Relaxed surfaces of GaOCl (Pca21)

Miller indices refer to the conventional cell with roughly a = 5.6 Å, b = 8.1 Å, c = 5.1 Å. A slab's termination, or an adsorbate's site, needn't be the most stable one. Unless it was free, the lattice is the bulk crystal's, which may come from another functional.

A (010) slab (8 Cl, 8 Ga and 8 O atoms), relaxed in r2SCAN+rVV10:
24
Lattice="5.051 0 0 0 5.6274 0 0 0 27.841" pbc="T T F"
Cl 2.015 0.061 6.964
Cl 4.54 2.752 6.964
Ga 0.067 3.277 8.918
Ga 2.592 5.164 8.918
O 1.834 3.519 9.417
O 4.359 4.922 9.417
O 1.834 0.704 10.178
O 4.36 2.109 10.178
Ga 0.067 0.463 10.677
Ga 2.593 2.35 10.677
Cl 2.012 2.876 12.629
Cl 4.537 5.565 12.629
Cl 2.012 0.062 15.212
Cl 4.537 2.752 15.212
Ga 0.067 3.277 17.164
Ga 2.593 5.164 17.164
O 1.834 3.518 17.663
O 4.36 4.923 17.663
O 1.834 0.705 18.424
O 4.359 2.109 18.424
Ga 0.067 0.463 18.923
Ga 2.592 2.35 18.923
Cl 2.015 2.875 20.877
Cl 4.54 5.566 20.877
